Relaxed structures from a DFT study of atomic Ti adsorbed on Si-terminated C54-TiSi2(111) precovered with 2.2 Ti(Cp) per nm²

They can include metastable forms and reference structures, such as a clean host or a free molecule. Learned potentials proposed many of the starting structures, and made any amorphous part.

A slab (C20H20Si64Ti37, net moment 0.8 μB), relaxed in rev-vdW-DF2 with the first 40 atoms held:
141
Lattice="13.9682 0 0 -5.9337 13.0041 0 0 0 25" pbc="T T F"
Si 10.981 0.555 6
Si 1.509 2.181 6
Si 6.006 3.806 6
Si 10.502 5.432 6
Si 1.03 7.057 6
Si 5.526 8.683 6
Si -3.946 10.308 6
Si 0.551 11.934 6
Si 8.08 1.548 6.934
Si -1.392 3.174 6.934
Si 3.104 4.799 6.934
Si 7.601 6.425 6.934
Si -1.871 8.05 6.934
Si 2.625 9.676 6.934
Si 7.122 11.301 6.934
Si -2.35 12.927 6.934
Ti 13.449 0.798 7.256
Ti 3.977 2.423 7.256
Ti 8.473 4.049 7.256
Ti -0.999 5.674 7.256
Ti 3.498 7.3 7.256
Ti 7.994 8.925 7.256
Ti -1.478 10.551 7.256
Ti 3.019 12.176 7.256
Ti 6.051 0.165 8.19
Ti 10.548 1.791 8.19
Ti 1.076 3.416 8.19
Ti 5.572 5.042 8.19
Ti 10.068 6.667 8.19
Ti 0.597 8.293 8.19
Ti 5.093 9.918 8.19
Ti -4.379 11.544 8.19
Si 1.948 1.04 8.512
Si 6.445 2.666 8.512
Si 10.941 4.291 8.512
Si 1.469 5.917 8.512
Si 5.965 7.542 8.512
Si -3.506 9.168 8.512
Si 0.99 10.793 8.512
Si 5.486 12.419 8.512
Si 8.52 0.419 9.439
Si 13.01 2.053 9.447
Si -1.433 6.94 9.44
Si 7.551 10.189 9.448
Si 3.542 3.677 9.454
Si 8.01 5.316 9.467
Si 3.032 8.567 9.464
Si -1.938 11.831 9.47
Si 8.801 2.904 9.721
Si -0.662 4.543 9.724
Si 3.845 6.148 9.736
Si 8.337 7.777 9.731
Si -1.128 9.41 9.738
Si 3.378 11.021 9.738
Si 4.34 1.272 9.766
Si 7.868 12.655 9.766
Si 1.392 2.24 10.533
Si 5.902 3.903 10.524
Si 0.911 7.161 10.527
Si 5.424 8.762 10.537
Si -4.06 10.424 10.511
Si 0.454 12.008 10.536
Si 10.877 0.662 10.623
Si 10.39 5.568 10.589
Ti -3.168 8.044 10.939
Ti 6.829 1.509 10.99
Ti 11.283 3.206 10.954
Ti 1.778 4.748 10.971
Ti 5.831 11.276 10.996
Ti 6.349 6.399 11.234
Ti 1.38 9.65 11.236
Ti -3.593 12.902 11.256
Ti 13.334 0.93 11.927
Ti 3.94 2.555 11.909
Ti 8.46 4.135 11.924
Ti -1.071 5.793 11.927
Ti 3.412 7.398 11.896
Ti 7.963 9.034 11.897
Ti -1.544 10.689 11.9
Ti 2.976 12.248 11.891
Si 4.742 0.252 12.444
Si 9.197 1.763 12.437
Si 4.108 5.074 12.43
Si 8.805 6.717 12.389
Si -0.87 8.34 12.419
Si 3.807 9.932 12.381
Si -0.277 3.479 12.455
Si 8.09 11.574 12.503
Si 1.645 2.113 12.902
Si 6.126 3.749 12.885
Si 1.107 6.978 12.885
Si 5.669 8.5 12.909
Si -3.865 10.282 12.867
Si 0.684 11.884 12.918
Si 11.08 0.287 13.065
Si 10.616 5.317 13.074
Ti 11.372 2.91 13.429
Ti -3.092 7.988 13.742
Ti 6.848 1.435 13.771
Ti 1.898 4.681 13.773
Ti 5.866 10.975 13.827
H 9.095 0.569 15.643
H 3.512 2.895 15.638
H -0.769 7.388 15.642
H -1.647 9.933 15.612
C 8.089 0.97 15.729
H 8.42 3.186 15.719
C 2.812 3.72 15.729
C 3.139 5.101 15.738
H 4.138 5.526 15.674
C -1.806 7.703 15.711
C -2.268 9.045 15.698
H 7.448 9.191 15.737
C 6.891 0.205 15.802
C 7.735 2.343 15.77
C 1.397 3.601 15.826
C 1.926 5.838 15.839
C -2.939 6.852 15.82
H 4.778 8.826 15.789
C -3.687 9.025 15.79
C 5.293 9.784 15.819
H -4.332 9.898 15.831
C 6.703 9.978 15.805
H 0.891 12.125 15.838
H 4.746 0.832 15.926
C 5.796 1.11 15.868
C 6.319 2.432 15.854
H 0.835 2.671 15.854
H 5.746 3.351 15.928
C 0.851 4.908 15.891
H 11.047 5.768 15.896
H 1.844 6.921 15.894
H 8.841 7.306 15.935
C 9.864 7.667 15.858
C 4.675 11.055 15.886
H 3.603 11.24 15.894
C 6.956 11.372 15.872
H 7.932 11.851 15.882
C 5.7 12.042 15.923
H 11.491 0.109 16.034
H -0.206 5.154 15.958

A slab (C20H20Si64Ti37, net moment 0.8 μB), relaxed in rev-vdW-DF2 with the first 40 atoms held:
141
Lattice="13.9682 0 0 -5.9337 13.0041 0 0 0 25" pbc="T T F"
Si 10.981 0.555 6
Si 1.509 2.181 6
Si 6.006 3.806 6
Si 10.502 5.432 6
Si 1.03 7.057 6
Si 5.526 8.683 6
Si -3.946 10.308 6
Si 0.551 11.934 6
Si 8.08 1.548 6.934
Si -1.392 3.174 6.934
Si 3.104 4.799 6.934
Si 7.601 6.425 6.934
Si -1.871 8.05 6.934
Si 2.625 9.676 6.934
Si 7.122 11.301 6.934
Si -2.35 12.927 6.934
Ti 13.449 0.798 7.256
Ti 3.977 2.423 7.256
Ti 8.473 4.049 7.256
Ti -0.999 5.674 7.256
Ti 3.498 7.3 7.256
Ti 7.994 8.925 7.256
Ti -1.478 10.551 7.256
Ti 3.019 12.176 7.256
Ti 6.051 0.165 8.19
Ti 10.548 1.791 8.19
Ti 1.076 3.416 8.19
Ti 5.572 5.042 8.19
Ti 10.068 6.667 8.19
Ti 0.597 8.293 8.19
Ti 5.093 9.918 8.19
Ti -4.379 11.544 8.19
Si 1.948 1.04 8.512
Si 6.445 2.666 8.512
Si 10.941 4.291 8.512
Si 1.469 5.917 8.512
Si 5.965 7.542 8.512
Si -3.506 9.168 8.512
Si 0.99 10.793 8.512
Si 5.486 12.419 8.512
Si 8.519 0.419 9.439
Si 13.014 2.054 9.45
Si -1.433 6.941 9.44
Si 7.553 10.19 9.448
Si 3.542 3.678 9.453
Si 8.007 5.317 9.465
Si 3.034 8.566 9.467
Si -1.941 11.832 9.468
Si 8.8 2.905 9.72
Si -0.663 4.542 9.726
Si 3.844 6.148 9.736
Si 8.337 7.778 9.73
Si -1.129 9.41 9.739
Si 3.376 11.02 9.739
Si 4.341 1.273 9.764
Si 7.869 12.656 9.763
Si 1.398 2.238 10.538
Si 5.904 3.906 10.531
Si 0.91 7.159 10.518
Si 5.425 8.762 10.54
Si -4.059 10.425 10.521
Si 0.451 12.01 10.532
Si 10.873 0.658 10.606
Si 10.388 5.565 10.579
Ti -3.167 8.043 10.939
Ti 6.83 1.512 10.991
Ti 11.284 3.203 10.96
Ti 1.775 4.745 10.973
Ti 5.83 11.276 10.992
Ti 6.35 6.404 11.232
Ti 1.38 9.649 11.237
Ti -3.591 12.903 11.256
Ti 13.338 0.936 11.928
Ti 3.944 2.552 11.908
Ti 8.456 4.132 11.921
Ti -1.075 5.798 11.927
Ti 3.419 7.402 11.9
Ti 7.968 9.036 11.895
Ti -1.549 10.687 11.896
Ti 2.971 12.251 11.89
Si 4.747 0.244 12.424
Si 4.125 5.074 12.401
Si 8.795 6.714 12.38
Si -0.889 8.343 12.442
Si 3.808 9.941 12.397
Si 9.173 1.766 12.463
Si -0.281 3.49 12.483
Si 8.116 11.578 12.467
Si 1.648 2.144 12.915
Si 6.131 3.727 12.893
Si 1.101 7.006 12.874
Si 5.674 8.525 12.92
Si -3.857 10.263 12.884
Si 0.681 11.86 12.907
Si 11.069 0.313 13.041
Si 10.607 5.311 13.048
Ti 11.357 2.921 13.44
Ti -3.124 7.948 13.747
Ti 6.819 1.396 13.783
Ti 1.931 4.735 13.771
Ti 5.908 11.022 13.808
H 4.325 4.168 15.573
H -1.476 6.223 15.643
H 3.409 6.695 15.595
C 3.286 4.463 15.685
C 2.804 5.798 15.698
C -2.213 7.017 15.722
C -1.947 8.411 15.743
H -0.966 8.879 15.704
H 8.221 10.495 15.731
H 2.286 12.451 15.7
C 6.151 0.297 15.784
C 7.575 0.319 15.761
C 7.992 1.674 15.82
H 9.019 2.029 15.829
C 2.172 3.591 15.83
C 1.391 5.756 15.846
H 9.819 5.884 15.808
C 10.344 6.836 15.787
C 9.74 8.117 15.842
C -3.193 9.093 15.82
C 6.087 9.806 15.827
C 7.164 10.735 15.791
C 6.618 12.041 15.83
H -0.411 12.415 15.761
H 7.186 12.968 15.797
C 5.694 1.637 15.854
H 4.653 1.948 15.874
H 2.207 2.506 15.889
C 6.83 2.493 15.878
C 0.999 4.392 15.922
H 0.735 6.619 15.918
H 8.672 8.308 15.885
H 6.175 8.723 15.857
H 3.868 10.124 15.902
H -3.322 10.171 15.884
C 4.871 10.546 15.871
C 5.202 11.929 15.88
H 6.82 3.577 15.955
H -0.016 4.022 16.04
H 4.5 12.754 15.953

A slab (C20H20Si64Ti37, net moment 0.3 μB), relaxed in rev-vdW-DF2 with the first 40 atoms held:
141
Lattice="13.9682 0 0 -5.9337 13.0041 0 0 0 25" pbc="T T F"
Si 10.981 0.555 6
Si 1.509 2.181 6
Si 6.006 3.806 6
Si 10.502 5.432 6
Si 1.03 7.057 6
Si 5.526 8.683 6
Si -3.946 10.308 6
Si 0.551 11.934 6
Si 8.08 1.548 6.934
Si -1.392 3.174 6.934
Si 3.104 4.799 6.934
Si 7.601 6.425 6.934
Si -1.871 8.05 6.934
Si 2.625 9.676 6.934
Si 7.122 11.301 6.934
Si -2.35 12.927 6.934
Ti 13.449 0.798 7.256
Ti 3.977 2.423 7.256
Ti 8.473 4.049 7.256
Ti -0.999 5.674 7.256
Ti 3.498 7.3 7.256
Ti 7.994 8.925 7.256
Ti -1.478 10.551 7.256
Ti 3.019 12.176 7.256
Ti 6.051 0.165 8.19
Ti 10.548 1.791 8.19
Ti 1.076 3.416 8.19
Ti 5.572 5.042 8.19
Ti 10.068 6.667 8.19
Ti 0.597 8.293 8.19
Ti 5.093 9.918 8.19
Ti -4.379 11.544 8.19
Si 1.948 1.04 8.512
Si 6.445 2.666 8.512
Si 10.941 4.291 8.512
Si 1.469 5.917 8.512
Si 5.965 7.542 8.512
Si -3.506 9.168 8.512
Si 0.99 10.793 8.512
Si 5.486 12.419 8.512
Si 13.021 2.06 9.446
Si 8.038 5.315 9.445
Si 3.064 8.566 9.448
Si -1.919 11.86 9.407
Si 8.475 0.454 9.465
Si 3.502 3.708 9.466
Si -1.456 6.943 9.474
Si 7.528 10.208 9.472
Si 4.333 1.309 9.74
Si 8.333 7.788 9.748
Si -1.144 9.393 9.694
Si 3.364 11.04 9.745
Si 8.823 2.903 9.756
Si -0.655 4.53 9.757
Si 3.842 6.158 9.756
Si 7.874 12.659 9.754
Si 10.887 0.628 10.528
Si 1.402 2.284 10.521
Si 5.911 3.879 10.537
Si 10.391 5.531 10.521
Si 0.934 7.124 10.523
Si 5.426 8.792 10.515
Si 0.45 12.037 10.511
Si -4.048 10.395 10.565
Ti 11.283 3.125 10.967
Ti 6.297 6.382 10.96
Ti 1.33 9.63 10.982
Ti -3.622 12.898 10.997
Ti 6.823 1.531 11.237
Ti 1.851 4.777 11.235
Ti -3.14 8.018 11.217
Ti 5.873 11.286 11.252
Ti -1.522 10.713 11.754
Ti 13.392 0.95 11.9
Ti 3.888 2.566 11.909
Ti 8.417 4.199 11.903
Ti -1.083 5.847 11.913
Ti 3.435 7.458 11.908
Ti 7.943 9.086 11.928
Ti 2.925 12.319 11.902
Si 9.201 1.884 12.418
Si 4.238 5.15 12.423
Si 8.586 6.732 12.427
Si 8.31 11.643 12.384
Si -0.426 3.494 12.467
Si -0.815 8.45 12.504
Si 3.58 9.99 12.477
Si 4.55 0.242 12.589
Si 11.09 0.516 12.902
Si 1.573 2.172 12.881
Si 6.115 3.777 12.925
Si 10.573 5.397 12.884
Si 1.099 7.098 12.893
Si 5.592 8.681 12.878
Si 0.631 11.992 12.917
Si -3.753 10.279 12.983
Ti 11.275 3.079 13.768
Ti 6.349 6.363 13.756
Ti 1.2 9.681 13.823
Ti -3.549 12.865 13.876
Ti -1.44 11.127 14.237
H 12.499 1.066 15.731
H 8.707 6.069 15.679
C 7.633 6.22 15.736
H 2.474 7.584 15.709
H 7.459 8.449 15.704
H 3.595 10.049 15.738
C 2.866 1.066 15.845
H 9.815 1.257 15.78
C 11.933 1.993 15.768
H 3.307 2.057 15.784
C 10.514 2.09 15.794
C -1.503 3.31 15.792
C 10.17 3.464 15.838
H -0.451 3.584 15.779
H 9.161 3.863 15.848
H 6.817 4.133 15.836
C 11.374 4.221 15.839
C 6.639 5.204 15.8
C 5.365 5.838 15.843
C 5.575 7.242 15.822
C 6.975 7.477 15.755
C 1.941 8.529 15.781
C 2.533 9.825 15.797
C 1.482 0.761 15.878
H 0.675 1.487 15.867
H 4.402 5.334 15.887
H 11.452 5.304 15.882
H -0.194 7.874 15.892
H 4.803 8.004 15.857
C 0.537 8.678 15.868
C 0.247 10.079 15.914
C 1.498 10.781 15.907
H 8.436 11.8 15.928
C -4.597 12.355 15.914
C -2.339 12.846 15.916
C -3.289 11.777 15.971
H 1.628 11.859 15.966
H -1.255 12.788 16.068
H -3.091 10.721 16.178
H -0.706 10.498 16.283

A slab (C20H20Si64Ti37), relaxed in rev-vdW-DF2 with the first 40 atoms held:
141
Lattice="13.9682 0 0 -5.9337 13.0041 0 0 0 25" pbc="T T F"
Si 10.981 0.555 6
Si 1.509 2.181 6
Si 6.006 3.806 6
Si 10.502 5.432 6
Si 1.03 7.057 6
Si 5.526 8.683 6
Si -3.946 10.308 6
Si 0.551 11.934 6
Si 8.08 1.548 6.934
Si -1.392 3.174 6.934
Si 3.104 4.799 6.934
Si 7.601 6.425 6.934
Si -1.871 8.05 6.934
Si 2.625 9.676 6.934
Si 7.122 11.301 6.934
Si -2.35 12.927 6.934
Ti 13.449 0.798 7.256
Ti 3.977 2.423 7.256
Ti 8.473 4.049 7.256
Ti -0.999 5.674 7.256
Ti 3.498 7.3 7.256
Ti 7.994 8.925 7.256
Ti -1.478 10.551 7.256
Ti 3.019 12.176 7.256
Ti 6.051 0.165 8.19
Ti 10.548 1.791 8.19
Ti 1.076 3.416 8.19
Ti 5.572 5.042 8.19
Ti 10.068 6.667 8.19
Ti 0.597 8.293 8.19
Ti 5.093 9.918 8.19
Ti -4.379 11.544 8.19
Si 1.948 1.04 8.512
Si 6.445 2.666 8.512
Si 10.941 4.291 8.512
Si 1.469 5.917 8.512
Si 5.965 7.542 8.512
Si -3.506 9.168 8.512
Si 0.99 10.793 8.512
Si 5.486 12.419 8.512
Si 8.518 0.44 9.441
Si 3.537 3.678 9.443
Si -1.424 6.931 9.449
Si 7.574 10.182 9.443
Si 12.972 2.079 9.469
Si 8.017 5.326 9.47
Si 3.031 8.591 9.452
Si -1.947 11.825 9.469
Si 4.325 1.27 9.748
Si 8.82 2.906 9.736
Si 3.849 6.152 9.728
Si -1.13 9.403 9.745
Si 3.354 11.054 9.686
Si 7.877 12.673 9.75
Si -0.641 4.527 9.764
Si 8.347 7.787 9.769
Si 1.402 2.253 10.532
Si 5.889 3.895 10.51
Si 10.417 5.514 10.531
Si -4.054 10.412 10.517
Si 0.439 12.006 10.543
Si 10.86 0.695 10.563
Si 0.942 7.157 10.563
Si 5.52 8.748 10.597
Ti 5.835 11.306 10.914
Ti 6.787 1.495 10.958
Ti 1.819 4.753 10.982
Ti -3.155 8.012 10.97
Ti 11.32 3.174 11.234
Ti 6.356 6.374 11.23
Ti 1.345 9.659 11.222
Ti -3.603 12.908 11.243
Ti 13.349 0.917 11.921
Ti 3.929 2.542 11.902
Ti 8.42 4.164 11.906
Ti -1.004 5.833 11.922
Ti 3.482 7.386 11.86
Ti -1.566 10.684 11.901
Ti 2.967 12.275 11.902
Ti 7.872 9.054 11.965
Si 3.905 9.936 12.004
Si 4.739 0.237 12.402
Si 9.096 1.803 12.422
Si -0.255 3.495 12.41
Si 8.74 6.739 12.43
Si 4.085 5.047 12.467
Si -0.846 8.363 12.466
Si 8.078 11.583 12.513
Si 1.627 2.113 12.906
Si 6.097 3.765 12.861
Si 10.648 5.394 12.909
Si -3.886 10.247 12.866
Si 0.674 11.856 12.936
Si 11.059 0.391 12.958
Si 1.205 7.107 12.985
Si 5.654 8.295 13.133
Ti 5.735 10.947 13.502
Ti 6.825 1.466 13.754
Ti 1.805 4.651 13.785
Ti -3.135 7.953 13.759
Ti 3.445 8.982 14.185
H 2.494 11.571 15.374
H 5.149 11.29 15.586
H 0.712 2.472 15.723
C 7.634 2.48 15.739
C 6.219 2.628 15.735
H 8.36 3.286 15.674
H 5.677 3.57 15.725
H -0.86 7.448 15.733
H -1.904 9.937 15.727
C 4.412 10.461 15.66
C 2.998 10.681 15.732
H 8.933 0.668 15.831
H 4.584 1.087 15.811
C 7.933 1.096 15.813
C 5.643 1.33 15.802
H 3.373 2.911 15.753
C 1.201 3.442 15.762
C 2.604 3.675 15.795
C 0.547 4.699 15.803
H -0.528 4.859 15.775
C -2.994 6.77 15.807
H 8.755 7.088 15.83
C 9.758 7.508 15.814
C -1.917 7.698 15.769
C -3.883 8.891 15.797
C -2.466 9.007 15.77
H 9.375 9.714 15.812
C 6.7 0.385 15.863
C 2.819 5.074 15.864
H 3.787 5.57 15.886
C 1.543 5.71 15.873
H 11.063 5.688 15.858
H 1.359 6.776 15.953
H 0.636 12.316 15.972
C 4.673 9.159 16.207
C 2.393 9.518 16.253
H 5.652 8.711 16.352
H 1.325 9.364 16.402
C 3.428 8.576 16.536
H 3.288 7.582 16.953

A slab (C20H20Si64Ti36), relaxed in rev-vdW-DF2 with the first 40 atoms held:
140
Lattice="13.9682 0 0 -5.9337 13.0041 0 0 0 25" pbc="T T F"
Si 10.981 0.555 6
Si 1.509 2.181 6
Si 6.006 3.806 6
Si 10.502 5.432 6
Si 1.03 7.057 6
Si 5.526 8.683 6
Si -3.946 10.308 6
Si 0.551 11.934 6
Si 8.08 1.548 6.934
Si -1.392 3.174 6.934
Si 3.104 4.799 6.934
Si 7.601 6.425 6.934
Si -1.871 8.05 6.934
Si 2.625 9.676 6.934
Si 7.122 11.301 6.934
Si -2.35 12.927 6.934
Ti 13.449 0.798 7.256
Ti 3.977 2.423 7.256
Ti 8.473 4.049 7.256
Ti -0.999 5.674 7.256
Ti 3.498 7.3 7.256
Ti 7.994 8.925 7.256
Ti -1.478 10.551 7.256
Ti 3.019 12.176 7.256
Ti 6.051 0.165 8.19
Ti 10.548 1.791 8.19
Ti 1.076 3.416 8.19
Ti 5.572 5.042 8.19
Ti 10.068 6.667 8.19
Ti 0.597 8.293 8.19
Ti 5.093 9.918 8.19
Ti -4.379 11.544 8.19
Si 1.948 1.04 8.512
Si 6.445 2.666 8.512
Si 10.941 4.291 8.512
Si 1.469 5.917 8.512
Si 5.965 7.542 8.512
Si -3.506 9.168 8.512
Si 0.99 10.793 8.512
Si 5.486 12.419 8.512
Si 8.522 0.437 9.443
Si 3.546 3.687 9.443
Si -1.429 6.939 9.443
Si 7.564 10.19 9.443
Si 12.983 2.081 9.467
Si 8.009 5.333 9.469
Si 3.031 8.584 9.466
Si -1.942 11.835 9.47
Si 8.813 2.909 9.742
Si 3.837 6.159 9.741
Si -1.138 9.411 9.742
Si 7.855 12.662 9.743
Si 4.325 1.281 9.755
Si -0.65 4.532 9.752
Si 8.343 7.783 9.755
Si 3.368 11.035 9.752
Si 10.875 0.665 10.522
Si 1.411 2.255 10.53
Si 5.899 3.914 10.515
Si 10.407 5.505 10.535
Si 0.924 7.167 10.521
Si 5.428 8.758 10.528
Si -4.052 10.416 10.515
Si 0.456 12.008 10.535
Ti 6.785 1.506 10.958
Ti 1.809 4.758 10.957
Ti -3.166 8.008 10.958
Ti 5.827 11.261 10.957
Ti 11.325 3.157 11.242
Ti 6.347 6.407 11.242
Ti 1.372 9.659 11.241
Ti -3.604 12.909 11.243
Ti 13.362 0.954 11.901
Ti 3.925 2.585 11.901
Ti 8.392 4.208 11.904
Ti -1.046 5.833 11.9
Ti 3.411 7.455 11.899
Ti 7.941 9.088 11.902
Ti -1.56 10.71 11.904
Ti 2.97 12.335 11.9
Si 4.717 0.279 12.431
Si 9.072 1.868 12.424
Si -0.257 3.523 12.421
Si 4.081 5.121 12.44
Si 8.735 6.783 12.432
Si -0.879 8.371 12.421
Si 3.758 10.023 12.415
Si 8.092 11.623 12.451
Si 11.055 0.527 12.887
Si 1.623 2.151 12.908
Si 6.075 3.802 12.876
Si 10.62 5.427 12.921
Si 1.105 7.031 12.886
Si 5.639 8.651 12.906
Si -3.878 10.304 12.877
Si 0.669 11.928 12.921
Ti 6.835 1.503 13.757
Ti 1.841 4.715 13.761
Ti -3.109 8.006 13.756
Ti 5.84 11.212 13.764
H 9.177 0.946 15.636
H -0.727 7.574 15.623
C 8.13 1.224 15.712
C 7.628 2.55 15.731
H 3.299 2.82 15.665
H 8.222 3.458 15.662
C 2.656 3.693 15.733
C 3.079 5.049 15.74
H 4.106 5.405 15.694
C -1.788 7.792 15.704
C -2.367 9.087 15.733
H 7.321 9.357 15.686
H -1.827 10.028 15.668
C 6.649 10.209 15.747
H 8.037 11.971 15.744
C 7.025 0.334 15.805
C 6.212 2.484 15.825
H 0.606 2.787 15.829
C 1.235 3.674 15.81
H 11.244 5.758 15.838
C 1.919 5.868 15.825
C -2.84 6.839 15.795
C -3.776 8.938 15.834
H 4.632 9.228 15.802
C 5.229 10.138 15.796
C 4.725 11.461 15.846
C 7.023 11.578 15.769
C 5.832 12.355 15.833
H 11.719 0.435 15.893
H 4.823 0.726 15.935
C 5.836 1.114 15.863
H 5.539 3.335 15.884
C 0.781 5.016 15.865
H -0.257 5.331 15.918
H 1.912 6.954 15.877
H 8.907 7.102 15.939
C 9.896 7.549 15.865
H 9.473 9.75 15.896
H 3.675 11.737 15.879
H 1.144 12.253 15.856
